Relaxed structures: P213 CoSi(100) on P42/mnm SnO2(100)

3 cells of CoSi(100) on 4 of SnO2(100), with [011] along [001]; the film is strained by +3.6% and +2.4% in the plane and −1.7% along its normal. The learned potential PET-MAD placed the film on the substrate, for up to three pairs of terminations. DFT then relaxed up to 6 Å on each side of the interface, with the rest of the substrate held and the rest of the film rigid, and the same atoms of each slab alone.

The interface (36 Co, 64 O, 36 Si and 32 Sn atoms), relaxed in r2SCAN+rVV10:
168
Lattice="-6.4097 0 0 -3.2048 -9.5039 0 0 0 44.8" pbc="T T F"
O -6.411 -7.779 6.618
O -3.206 -7.779 6.618
O -6.411 -3.027 6.618
O -3.206 -3.027 6.618
Sn -8.013 -7.183 7.653
Sn -4.808 -7.183 7.653
Sn -4.808 -2.431 7.653
Sn -1.603 -2.431 7.653
O -6.41 -6.079 8.512
O -3.205 -6.079 8.512
O -6.41 -1.327 8.512
O -3.205 -1.327 8.512
O -8.013 -8.531 9.17
O -4.809 -8.531 9.17
O -4.809 -3.779 9.17
O -1.604 -3.779 9.17
Sn -6.411 -9.499 10.054
Sn -3.206 -9.499 10.054
Sn -6.411 -4.747 10.054
Sn -3.206 -4.747 10.054
O -8.013 -5.681 10.962
O -4.809 -5.681 10.962
O -4.809 -0.93 10.962
O -1.604 -0.93 10.962
O -6.41 -8.053 11.514
O -3.205 -8.053 11.514
O -6.41 -3.301 11.514
O -3.205 -3.301 11.514
Sn -8.012 -7.128 12.426
Sn -4.807 -7.128 12.426
Sn -4.807 -2.376 12.426
Sn -1.602 -2.376 12.426
O -6.41 -6.204 13.35
O -3.205 -6.204 13.35
O -6.41 -1.452 13.35
O -3.205 -1.452 13.35
O -8.012 -8.58 13.879
O -4.807 -8.58 13.879
O -4.807 -3.828 13.879
O -1.602 -3.828 13.879
Sn -6.41 -4.752 14.802
Sn -3.205 -4.752 14.802
Sn -3.205 0 14.802
Sn 0 0 14.802
O -8.012 -5.676 15.726
O -4.807 -5.676 15.726
O -4.807 -0.923 15.726
O -1.602 -0.923 15.726
O -6.41 -8.052 16.255
O -3.205 -8.052 16.255
O -6.41 -3.3 16.255
O -3.205 -3.3 16.255
Sn -8.012 -7.128 17.178
Sn -4.807 -7.128 17.178
Sn -4.807 -2.376 17.178
Sn -1.602 -2.376 17.178
O -6.41 -6.204 18.102
O -3.205 -6.204 18.102
O -6.41 -1.452 18.102
O -3.205 -1.452 18.102
O -8.012 -8.58 18.631
O -4.807 -8.58 18.631
O -4.807 -3.828 18.631
O -1.602 -3.828 18.631
Sn -6.41 -4.752 19.554
Sn -3.205 -4.752 19.554
Sn -3.205 0 19.554
Sn 0 0 19.554
O -1.61 -0.915 20.433
O -8.014 -5.676 20.504
O -4.808 -5.68 20.501
O -4.8 -0.917 20.461
O -6.404 -8.053 21.028
O -3.205 -8.055 21.034
O -6.4 -3.288 20.974
O -3.233 -3.303 21.006
Sn -4.817 -2.355 21.933
Sn -1.602 -2.344 21.857
Sn -8.005 -7.142 21.958
Sn -4.817 -7.146 21.955
O -6.423 -1.386 22.72
O -3.185 -1.449 22.824
O -6.413 -6.207 22.93
O -3.227 -6.228 22.912
O -1.642 -3.857 23.221
O -7.961 -8.615 23.384
O -4.924 -3.845 23.42
O -4.765 -8.569 23.47
Sn -3.247 -4.663 24.188
Sn -6.338 -0.046 24.287
Sn -6.614 -4.745 24.371
Sn -3.172 -0.091 24.406
O -1.463 -1.358 24.997
O -4.846 -1.294 24.968
O -7.875 -6.583 25.3
O -5.171 -5.337 25.692
Co -2.141 -5.119 26.424
Si -7.466 -7.546 26.583
Si -1.137 -1.225 26.645
Co -5.411 -8.513 26.685
Si -4.319 -4.192 26.689
Co -5.214 -2.064 26.693
Si -6.99 -3.562 27.278
Co -9.201 -9.047 27.395
Si -3.755 -6.891 27.392
Si -3.759 -0.493 27.43
Co -5.876 -5.962 27.502
Co -2.739 -2.753 27.577
Co -8.238 -6.792 28.659
Si -2.756 -4.676 28.734
Co -5.072 -3.639 28.722
Si -5.98 -7.824 28.776
Si -5.969 -1.444 28.768
Co -1.811 -0.515 28.762
Si -3.367 -8.381 29.542
Si -6.564 -5.218 29.545
Co -7.586 -9.285 29.617
Co -4.354 -6.115 29.63
Co -1.135 -2.953 29.627
Si -3.358 -2.048 29.603
Co -2.073 -5.222 30.849
Co -5.293 -8.38 30.865
Si -7.573 -7.382 30.899
Si -4.363 -4.221 30.915
Co -5.294 -2.045 30.861
Si -1.158 -1.055 30.923
Si -3.774 -6.813 31.716
Si -6.979 -3.645 31.716
Si -3.774 -0.477 31.716
Co -9.174 -9.065 31.761
Co -5.969 -5.897 31.761
Co -2.764 -2.729 31.761
Co -8.268 -6.81 33.002
Co -5.063 -3.642 33.002
Co -1.858 -0.474 33.002
Si -5.989 -7.805 33.05
Si -2.784 -4.637 33.05
Si -5.989 -1.469 33.05
Co -7.574 -9.29 33.897
Si -3.366 -8.383 33.852
Co -4.369 -6.122 33.897
Si -6.571 -5.215 33.852
Co -1.164 -2.954 33.897
Si -3.366 -2.047 33.852
Co -5.28 -8.374 35.119
Co -2.075 -5.206 35.119
Co -5.28 -2.038 35.119
Si -7.564 -7.398 35.203
Si -4.359 -4.23 35.203
Si -1.154 -1.062 35.203
Co -9.204 -9.063 35.987
Si -3.769 -6.808 35.989
Co -5.999 -5.896 35.987
Si -6.974 -3.64 35.989
Co -2.794 -2.728 35.987
Si -3.769 -0.472 35.989
Co -8.234 -6.785 37.254
Co -5.029 -3.617 37.254
Co -1.825 -0.449 37.254
Si -5.983 -7.79 37.475
Si -2.778 -4.622 37.475
Si -5.983 -1.454 37.475
Co -7.617 -9.341 38.016
Co -4.412 -6.173 38.016
Co -1.207 -3.005 38.016
Si -3.405 -8.302 38.08
Si -6.61 -5.134 38.08
Si -3.405 -1.966 38.08

The strained slab of P213 CoSi(100) alone (36 Co and 36 Si atoms), relaxed in r2SCAN+rVV10:
72
Lattice="-6.4097 0 0 -3.2048 -9.5039 0 0 0 25.6" pbc="T T F"
Si -7.6 -7.162 7.12
Si -4.396 -3.994 7.12
Si -1.191 -0.826 7.12
Co -5.455 -8.154 7.159
Co -2.25 -4.986 7.159
Co -5.455 -1.818 7.159
Si -3.91 -6.529 7.707
Si -7.114 -3.361 7.707
Si -3.91 -0.194 7.707
Co -9.286 -8.742 7.895
Co -6.082 -5.574 7.895
Co -2.877 -2.405 7.895
Si -6.114 -7.507 9.197
Co -8.383 -6.543 9.171
Si -2.909 -4.339 9.197
Co -5.178 -3.375 9.171
Si -6.114 -1.171 9.197
Co -1.973 -0.207 9.171
Co -7.716 -9.002 10.023
Si -3.515 -8.084 9.975
Co -4.511 -5.834 10.023
Si -6.72 -4.916 9.975
Co -1.306 -2.666 10.023
Si -3.515 -1.748 9.975
Co -5.436 -8.088 11.286
Si -7.711 -7.101 11.335
Co -2.232 -4.92 11.286
Si -4.506 -3.933 11.335
Co -5.436 -1.752 11.286
Si -1.301 -0.765 11.335
Si -3.92 -6.517 12.132
Si -7.124 -3.349 12.132
Si -3.92 -0.181 12.132
Co -9.319 -8.769 12.177
Co -6.114 -5.601 12.177
Co -2.909 -2.433 12.177
Co -8.414 -6.513 13.419
Co -5.209 -3.345 13.419
Co -2.004 -0.177 13.419
Si -6.134 -7.509 13.467
Si -2.929 -4.341 13.467
Si -6.134 -1.173 13.467
Co -7.719 -8.994 14.314
Si -3.511 -8.087 14.269
Co -4.514 -5.826 14.314
Si -6.716 -4.919 14.269
Co -1.309 -2.658 14.314
Si -3.511 -1.751 14.269
Co -5.426 -8.078 15.535
Co -2.221 -4.91 15.535
Co -5.426 -1.742 15.535
Si -7.709 -7.102 15.619
Si -4.504 -3.934 15.619
Si -1.3 -0.766 15.619
Co -9.349 -8.767 16.404
Si -3.915 -6.512 16.406
Co -6.144 -5.599 16.404
Si -7.12 -3.344 16.406
Co -2.94 -2.431 16.404
Si -3.915 -0.176 16.406
Co -8.38 -6.489 17.67
Co -5.175 -3.321 17.67
Co -1.97 -0.153 17.67
Si -6.128 -7.494 17.892
Si -2.923 -4.326 17.892
Si -6.128 -1.158 17.892
Co -7.762 -9.044 18.432
Co -4.558 -5.877 18.432
Co -1.353 -2.709 18.432
Si -3.551 -8.006 18.496
Si -6.755 -4.838 18.496
Si -3.55 -1.67 18.496
